Relaxed structures from a DFT study of an O vacancy holding one H in amorphous In-Ga oxide (In:Ga = 2:1)

They can include metastable forms and reference structures, such as a clean host or a free molecule. Learned potentials proposed many of the starting structures, and made any amorphous part.

A periodic cell (Ga24HIn48O107, charge +1), relaxed in r2SCAN:
180
Lattice="13.109 0 0 0 13.109 0 0 0 13.109" pbc="T T T"
O 6.382 0.936 0.093
In 10.464 1.156 0.11
In 3.844 10.133 0.113
O 1.728 9.802 0.28
In 0.355 11.349 0.404
O 8.937 12.664 0.456
In 4.363 0.82 0.56
O 0.864 5.032 0.677
O 8.773 2.188 0.804
O 4.243 2.95 0.769
O 7.061 4.236 0.845
O 3.588 12.04 0.845
Ga 10.598 9.153 0.928
O 1.007 2.065 1.017
O 11.384 7.462 1.016
In 7.155 9.967 1.027
O 10.81 4.616 1.1
In 0.512 7.127 1.511
In 12.703 3.72 1.584
O 5.138 9.332 1.635
O 11.947 10.284 1.621
In 2.694 4.578 1.652
In 7.53 0.532 1.845
In 8.974 3.997 1.831
In 4.851 7.165 1.8
O 9.201 10.118 1.785
Ga 5.647 3.65 1.909
O 2.65 6.834 2.008
O 6.451 11.766 1.978
In 10.41 11.92 1.959
O 8.782 6.138 2.092
O 11.303 0.684 2.159
O 0.982 12.268 2.184
O 4.547 5.009 2.518
Ga 10.71 6.447 2.54
Ga 2.781 12.3 2.498
O 3.715 0.777 2.749
In 0.276 1.083 2.674
O 12.557 5.789 2.785
O 6.278 2.209 2.971
O 0.76 8.587 2.996
O 1.641 3.563 3.131
Ga 7.347 6.694 3.313
O 10.39 8.278 3.308
O 8.872 0.056 3.415
O 12.065 2.864 3.386
In 5.497 10.801 3.58
O 9.182 3.181 3.65
Ga 9.387 9.831 3.739
In 12.508 9.917 3.704
O 3.37 11.005 3.666
O 6.594 5.003 3.865
In 2.307 7.625 3.941
In 10.396 1.566 3.966
O 4.413 7.263 4.021
O 10.765 11.101 3.982
O 7.652 10.465 4.138
O 10.528 5.739 4.349
In 4.864 1.235 4.446
In 12.343 4.629 4.547
Ga 4.844 5.378 4.544
H 4.893 8.023 4.473
O 1.028 1.032 4.561
Ga 2.075 2.741 4.72
In 7.457 3.274 4.666
O 0.608 11.306 4.865
O 5.808 12.528 4.949
O 3.659 4.104 5.101
O 7.789 7.218 5.08
Ga 2.339 10.775 5.212
In 8.003 12.413 5.236
O 1.307 6.422 5.281
In 10.276 7.507 5.343
O 5.308 9.41 5.324
O 11.489 0.873 5.613
O 12.096 8.798 5.597
O 2.497 8.956 5.627
O 9.436 9.4 5.665
Ga 0.044 12.941 5.739
O 3.29 1.716 5.83
O 0.818 3.689 5.82
O 8.716 1.419 5.859
O 5.998 2.394 5.872
In 7.37 9.244 5.925
O 11.249 3.792 6.189
O 5.232 6.118 6.271
O 7.88 4.495 6.378
O 3.078 11.779 6.541
In 0.724 8.11 6.607
In 11.037 10.445 6.609
Ga 1.423 5.213 6.703
Ga 7.057 6.187 6.694
O 9.542 11.956 6.796
In 4.5 8.211 6.93
O 7.114 11.18 6.93
Ga 10.095 0.6 6.992
In 4.216 3.353 7.045
In 5.125 11.679 6.966
In 12.544 2.523 7.131
O 0.773 0.873 7.25
In 9.799 4.737 7.202
O 9.545 6.864 7.176
O 12.331 11.937 7.152
In 7.455 2.359 7.489
O 6.635 8.005 7.45
In 2.817 0.506 7.64
O 0.173 6.327 7.556
O 2.906 4.954 7.741
O 0.758 9.698 7.891
O 4.917 0.391 8.02
O 11.184 1.33 8.332
O 3.026 7.798 8.309
O 4.559 10.09 8.343
O 8.509 0.667 8.372
O 10.735 9.329 8.374
O 5.803 3.263 8.471
O 0.295 3.772 8.606
O 3.071 2.332 8.73
O 8.876 3.439 8.674
O 7.103 5.857 8.745
In 8.153 11.696 8.724
Ga 10.299 7.545 8.766
In 2.534 10.077 8.925
In 12.944 12.923 8.924
O 10.642 5.515 9.027
Ga 2.995 6.159 9.129
Ga 7.121 7.778 9.243
O 2.128 12.234 9.276
In 12.723 5.604 9.425
In 12.534 9.537 9.505
O 7.552 9.741 9.464
Ga 1.515 2.803 9.557
Ga 6.018 4.612 9.78
In 5.439 1.136 9.937
In 9.599 1.831 9.854
O 8.861 7.541 10.003
O 11.869 7.589 9.965
O 6.407 12.274 10.011
O 0.497 1.37 10.127
O 12.139 11.459 10.146
In 8.943 5.174 10.193
O 4.448 5.619 10.218
O 1.557 6.032 10.255
In 5.611 10.287 10.306
O 5.776 8.094 10.491
O 1.275 9.47 10.496
O 7.645 1.397 10.834
O 9.178 11.473 10.753
O 5.506 3.037 11.003
Ga 2.723 12.474 11.06
O 10.665 0.706 11.175
O 3.775 10.904 11.199
O 7.189 4.95 11.279
In 8.688 9.401 11.281
Ga 10.871 11.985 11.328
O 1.739 3.387 11.353
O 9.562 3.4 11.373
O 3.86 0.817 11.464
O 12.349 5.178 11.523
Ga 4.735 6.953 11.591
In 3.77 3.57 11.863
In 7.548 12.617 11.873
Ga 1.288 5.374 11.996
In 11.463 7.201 11.992
Ga 1.738 8.589 11.978
O 9.73 5.934 12.11
O 10.689 9.268 12.149
In 0.533 1.598 12.18
O 3.534 8.221 12.178
O 6.801 10.632 12.186
O 1.288 12.708 12.182
In 7.387 2.889 12.265
Ga 10.904 4.259 12.333
O 0.56 7.297 12.505
O 3.151 5.365 12.649
O 11.888 2.668 12.839
O 11.584 12.228 13.025
In 7.8 6.338 13.083
O 5.724 6.635 13.092
O 8.182 8.394 13.079

A periodic cell (Ga24HIn48O107, charge +1), relaxed in HSE06:
180
Lattice="13.109 0 0 0 13.109 0 0 0 13.109" pbc="T T T"
O 6.409 0.898 0.097
In 10.469 1.143 0.105
In 3.833 10.114 0.095
O 1.729 9.814 0.264
In 0.368 11.36 0.398
In 4.398 0.793 0.539
O 8.957 12.654 0.468
O 4.273 2.905 0.745
O 0.826 5.026 0.707
O 8.777 2.175 0.78
O 7.069 4.218 0.843
O 3.618 12.025 0.822
Ga 10.617 9.149 0.94
O 0.953 2.046 1.02
O 11.366 7.448 1.042
In 7.143 9.958 1.012
O 10.802 4.549 1.058
In 0.483 7.083 1.549
In 12.68 3.687 1.568
O 5.136 9.312 1.578
O 11.953 10.296 1.619
In 2.679 4.614 1.675
In 7.54 0.511 1.842
In 8.98 3.974 1.818
In 4.904 7.152 1.807
O 9.2 10.095 1.78
Ga 5.636 3.626 1.889
In 10.414 11.901 1.942
O 2.644 6.838 2.024
O 6.469 11.737 1.996
O 8.793 6.106 2.111
O 11.3 0.657 2.155
O 1.017 12.276 2.163
O 4.549 4.987 2.513
Ga 2.815 12.292 2.47
Ga 10.682 6.469 2.59
O 3.764 0.748 2.736
In 0.271 1.061 2.675
O 12.5 5.76 2.809
O 6.282 2.214 2.971
O 0.725 8.571 2.999
O 1.661 3.541 3.117
Ga 7.335 6.691 3.317
O 10.369 8.275 3.335
O 8.855 0.056 3.422
O 12.038 2.844 3.366
O 9.165 3.158 3.639
In 5.514 10.821 3.608
Ga 9.387 9.84 3.743
In 12.519 9.94 3.711
O 3.392 11.005 3.651
In 10.378 1.54 3.949
O 6.573 5.02 3.906
In 2.323 7.689 3.926
O 4.405 7.271 4.019
O 10.767 11.099 3.954
O 7.664 10.484 4.16
In 4.87 1.24 4.442
O 10.514 5.76 4.404
In 12.261 4.574 4.547
H 4.898 8.015 4.469
O 0.996 1.061 4.561
Ga 4.826 5.398 4.559
Ga 2.052 2.763 4.727
In 7.448 3.296 4.659
O 0.621 11.337 4.844
O 5.817 12.546 4.959
O 3.621 4.162 5.145
O 7.786 7.236 5.081
Ga 2.354 10.815 5.202
O 1.375 6.499 5.297
O 5.321 9.4 5.312
In 7.997 12.427 5.25
In 10.283 7.537 5.37
O 11.458 0.854 5.595
O 12.099 8.832 5.599
O 2.491 9.006 5.617
O 9.438 9.42 5.676
Ga 0.024 12.959 5.731
O 3.291 1.744 5.805
O 0.788 3.734 5.813
O 8.694 1.405 5.867
O 5.997 2.411 5.86
In 7.373 9.257 5.924
O 11.222 3.766 6.215
O 5.229 6.167 6.273
O 7.883 4.513 6.375
O 3.116 11.847 6.491
In 0.725 8.135 6.591
In 11.029 10.454 6.635
Ga 1.458 5.256 6.661
Ga 7.051 6.203 6.681
O 9.539 11.962 6.827
In 4.52 8.229 6.938
O 7.106 11.197 6.933
Ga 10.081 0.614 6.987
In 5.131 11.716 6.995
In 4.194 3.366 7.051
O 12.348 11.928 7.138
O 0.759 0.885 7.242
In 12.54 2.539 7.164
In 9.79 4.752 7.209
O 9.575 6.869 7.185
O 6.65 8.027 7.449
In 7.442 2.384 7.481
In 2.81 0.521 7.628
O 0.212 6.345 7.56
O 2.891 4.968 7.759
O 0.791 9.674 7.919
O 4.902 0.408 8.054
O 11.171 1.328 8.323
O 3.085 7.812 8.345
O 4.557 10.119 8.339
O 8.483 0.685 8.373
O 5.792 3.306 8.444
O 10.781 9.306 8.368
O 3.025 2.342 8.687
O 8.867 3.447 8.662
O 0.252 3.758 8.653
O 7.102 5.879 8.746
In 8.156 11.709 8.721
Ga 10.313 7.541 8.783
In 12.965 12.904 8.905
O 10.643 5.519 9.036
In 2.553 10.042 8.966
Ga 2.988 6.168 9.145
Ga 7.143 7.794 9.232
O 2.139 12.216 9.262
In 12.734 5.618 9.42
In 12.554 9.52 9.512
O 7.572 9.757 9.461
Ga 1.496 2.791 9.565
In 9.584 1.837 9.836
Ga 6.01 4.626 9.774
In 5.459 1.117 9.963
O 8.869 7.554 10.002
O 11.871 7.585 9.993
O 6.432 12.274 10.009
O 0.497 1.34 10.123
O 12.141 11.451 10.12
In 8.942 5.179 10.194
O 4.452 5.648 10.238
O 1.556 6.015 10.279
In 5.637 10.307 10.297
O 5.805 8.132 10.482
O 1.277 9.442 10.514
O 9.192 11.456 10.75
O 7.627 1.397 10.84
O 5.483 3.034 10.986
Ga 2.737 12.456 11.044
O 10.595 0.694 11.172
O 3.788 10.88 11.182
O 9.561 3.401 11.341
O 7.194 4.924 11.262
In 8.684 9.399 11.289
Ga 10.881 11.991 11.303
O 1.751 3.348 11.356
O 3.894 0.771 11.453
O 12.343 5.175 11.522
Ga 4.778 7.003 11.566
In 3.773 3.571 11.881
In 7.589 12.616 11.868
Ga 1.266 5.356 12.021
In 11.448 7.178 12.014
Ga 1.724 8.561 12.001
O 9.712 5.926 12.112
In 0.547 1.581 12.174
O 3.524 8.205 12.162
O 10.667 9.228 12.17
O 6.835 10.649 12.179
O 1.314 12.706 12.177
In 7.39 2.891 12.254
Ga 10.908 4.226 12.306
O 0.544 7.285 12.545
O 3.098 5.305 12.699
O 11.89 2.629 12.791
O 11.608 12.225 12.993
In 7.796 6.329 13.094
O 5.716 6.6 13.072
O 8.125 8.382 13.057
